Relaxed structures: Fr2CuAgTiS4

A uniaxial stress strained Fr2CuAgTiS4 along [010]. Positive strain is tensile. Indices refer to the conventional cell of the ordered crystal (C222). The atoms and the rest of the lattice relaxed, so that the only stress is the imposed one.

Fr2CuAgTiS4 (C222), relaxed in r2SCAN (our DFT code):
{"group": "C222", "cell": {"a": 6.084, "b": 14.23, "c": 5.717}, "sites": [["Ag", "2a", 0, 0, 0], ["Cu", "2c", 0, 0.5, 0.5], ["Fr", "4k", 0.25, 0.25, 0.2601], ["S", "8l", 0.2107, 0.4089, 0.7584], ["Ti", "2b", 0, 0.5, 0]]}

Fr2CuAgTiS4 (C222), relaxed in rVV10 (VASP):
{"group": "C222", "cell": {"a": 6.1, "b": 14.148, "c": 5.745}, "sites": [["Ag", "2a", 0, 0, 0], ["Cu", "2c", 0, 0.5, 0.5], ["Fr", "4k", 0.25, 0.25, 0.2616], ["S", "8l", 0.2115, 0.4061, 0.7592], ["Ti", "2b", 0, 0.5, 0]]}

Fr2CuAgTiS4 (C222), relaxed in SCAN+rVV10 (VASP):
{"group": "C222", "cell": {"a": 6.003, "b": 14.086, "c": 5.667}, "sites": [["Ag", "2a", 0, 0, 0], ["Cu", "2c", 0, 0.5, 0.5], ["Fr", "4k", 0.25, 0.25, 0.2599], ["S", "8l", 0.2132, 0.4081, 0.7564], ["Ti", "2b", 0, 0.5, 0]]}

Fr2CuAgTiS4 (C222), -2% uniaxial strain along [010], relaxed in r2SCAN (our DFT code):
{"group": "C222", "cell": {"a": 6.113, "b": 13.95, "c": 5.747}, "sites": [["Ag", "2a", 0, 0, 0], ["Cu", "2c", 0, 0.5, 0.5], ["Fr", "4k", 0.25, 0.25, 0.2621], ["S", "8l", 0.2109, 0.4082, 0.7587], ["Ti", "2b", 0, 0.5, 0]]}

Fr2CuAgTiS4 (C222), -2% uniaxial strain along [010], relaxed in PBEsol (our DFT code):
{"group": "C222", "cell": {"a": 5.968, "b": 13.703, "c": 5.66}, "sites": [["Ag", "2a", 0, 0, 0], ["Cu", "2c", 0, 0.5, 0.5], ["Fr", "4k", 0.25, 0.25, 0.2601], ["S", "8l", 0.215, 0.4067, 0.7561], ["Ti", "2b", 0, 0.5, 0]]}

Fr2CuAgTiS4 (C222), -2% uniaxial strain along [010], relaxed in SCAN+rVV10 (VASP):
{"group": "C222", "cell": {"a": 6.035, "b": 13.804, "c": 5.696}, "sites": [["Ag", "2a", 0, 0, 0], ["Cu", "2c", 0, 0.5, 0.5], ["Fr", "4k", 0.25, 0.25, 0.2616], ["S", "8l", 0.2134, 0.4073, 0.7568], ["Ti", "2b", 0, 0.5, 0]]}

Fr2CuAgTiS4 (C222), -1% uniaxial strain along [010], relaxed in r2SCAN (our DFT code):
{"group": "C222", "cell": {"a": 6.098, "b": 14.092, "c": 5.731}, "sites": [["Ag", "2a", 0, 0, 0], ["Cu", "2c", 0, 0.5, 0.5], ["Fr", "4k", 0.25, 0.25, 0.2613], ["S", "8l", 0.2108, 0.4086, 0.7586], ["Ti", "2b", 0, 0.5, 0]]}

Fr2CuAgTiS4 (C222), -1% uniaxial strain along [010], relaxed in PBEsol (our DFT code):
{"group": "C222", "cell": {"a": 5.955, "b": 13.843, "c": 5.645}, "sites": [["Ag", "2a", 0, 0, 0], ["Cu", "2c", 0, 0.5, 0.5], ["Fr", "4k", 0.25, 0.25, 0.2595], ["S", "8l", 0.2149, 0.407, 0.756], ["Ti", "2b", 0, 0.5, 0]]}

Fr2CuAgTiS4 (C222), -1% uniaxial strain along [010], relaxed in SCAN+rVV10 (VASP):
{"group": "C222", "cell": {"a": 6.018, "b": 13.945, "c": 5.682}, "sites": [["Ag", "2a", 0, 0, 0], ["Cu", "2c", 0, 0.5, 0.5], ["Fr", "4k", 0.25, 0.25, 0.2608], ["S", "8l", 0.2133, 0.4077, 0.7566], ["Ti", "2b", 0, 0.5, 0]]}

Fr2CuAgTiS4 (C222), +1% uniaxial strain along [010], relaxed in r2SCAN (our DFT code):
{"group": "C222", "cell": {"a": 6.071, "b": 14.377, "c": 5.702}, "sites": [["Ag", "2a", 0, 0, 0], ["Cu", "2c", 0, 0.5, 0.5], ["Fr", "4k", 0.25, 0.25, 0.2594], ["S", "8l", 0.2106, 0.4093, 0.7584], ["Ti", "2b", 0, 0.5, 0]]}

Fr2CuAgTiS4 (C222), +1% uniaxial strain along [010], relaxed in PBEsol (our DFT code):
{"group": "C222", "cell": {"a": 5.93, "b": 14.123, "c": 5.618}, "sites": [["Ag", "2a", 0, 0, 0], ["Cu", "2c", 0, 0.5, 0.5], ["Fr", "4k", 0.25, 0.25, 0.2584], ["S", "8l", 0.2146, 0.4078, 0.7559], ["Ti", "2b", 0, 0.5, 0]]}

Fr2CuAgTiS4 (C222), +1% uniaxial strain along [010], relaxed in SCAN+rVV10 (VASP):
{"group": "C222", "cell": {"a": 5.986, "b": 14.227, "c": 5.652}, "sites": [["Ag", "2a", 0, 0, 0], ["Cu", "2c", 0, 0.5, 0.5], ["Fr", "4k", 0.25, 0.25, 0.2591], ["S", "8l", 0.2133, 0.4084, 0.7563], ["Ti", "2b", 0, 0.5, 0]]}

Fr2CuAgTiS4 (C222), +2% uniaxial strain along [010], relaxed in r2SCAN (our DFT code):
{"group": "C222", "cell": {"a": 6.059, "b": 14.519, "c": 5.689}, "sites": [["Ag", "2a", 0, 0, 0], ["Cu", "2c", 0, 0.5, 0.5], ["Fr", "4k", 0.25, 0.25, 0.2588], ["S", "8l", 0.2105, 0.4097, 0.7584], ["Ti", "2b", 0, 0.5, 0]]}

Fr2CuAgTiS4 (C222), +2% uniaxial strain along [010], relaxed in PBEsol (our DFT code):
{"group": "C222", "cell": {"a": 5.919, "b": 14.262, "c": 5.606}, "sites": [["Ag", "2a", 0, 0, 0], ["Cu", "2c", 0, 0.5, 0.5], ["Fr", "4k", 0.25, 0.25, 0.2579], ["S", "8l", 0.2145, 0.4082, 0.7559], ["Ti", "2b", 0, 0.5, 0]]}

Fr2CuAgTiS4 (C222), +2% uniaxial strain along [010], relaxed in rVV10 (VASP):
{"group": "C222", "cell": {"a": 6.071, "b": 14.41, "c": 5.717}, "sites": [["Ag", "2a", 0, 0, 0], ["Cu", "2c", 0, 0.5, 0.5], ["Fr", "4k", 0.25, 0.25, 0.26], ["S", "8l", 0.2114, 0.4067, 0.7589], ["Ti", "2b", 0, 0.5, 0]]}

Fr2CuAgTiS4 (C222), +2% uniaxial strain along [010], relaxed in SCAN+rVV10 (VASP):
{"group": "C222", "cell": {"a": 5.963, "b": 14.368, "c": 5.641}, "sites": [["Ag", "2a", 0, 0, 0], ["Cu", "2c", 0, 0.5, 0.5], ["Fr", "4k", 0.25, 0.25, 0.2583], ["S", "8l", 0.2133, 0.4086, 0.7563], ["Ti", "2b", 0, 0.5, 0]]}

Fr2CuAgTiS4 (C222), +2% uniaxial strain along [010], other dimensions held, relaxed in r2SCAN (our DFT code):
{"group": "C222", "cell": {"a": 6.088, "b": 14.519, "c": 5.717}, "sites": [["Ag", "2a", 0, 0, 0], ["Cu", "2c", 0, 0.5, 0.5], ["Fr", "4k", 0.25, 0.25, 0.2591], ["S", "8l", 0.2097, 0.4099, 0.7589], ["Ti", "2b", 0, 0.5, 0]]}

Fr2CuAgTiS4 (C222), +2% uniaxial strain along [010], other dimensions held, relaxed in PBEsol (our DFT code):
{"group": "C222", "cell": {"a": 5.942, "b": 14.262, "c": 5.631}, "sites": [["Ag", "2a", 0, 0, 0], ["Cu", "2c", 0, 0.5, 0.5], ["Fr", "4k", 0.25, 0.25, 0.2581], ["S", "8l", 0.2139, 0.4085, 0.7564], ["Ti", "2b", 0, 0.5, 0]]}

Fr2CuAgTiS4 (C222), +2% uniaxial strain along [010], other dimensions held, relaxed in SCAN+rVV10 (VASP):
{"group": "C222", "cell": {"a": 6.002, "b": 14.368, "c": 5.666}, "sites": [["Ag", "2a", 0, 0, 0], ["Cu", "2c", 0, 0.5, 0.5], ["Fr", "4k", 0.25, 0.25, 0.2588], ["S", "8l", 0.2124, 0.4089, 0.7569], ["Ti", "2b", 0, 0.5, 0]]}
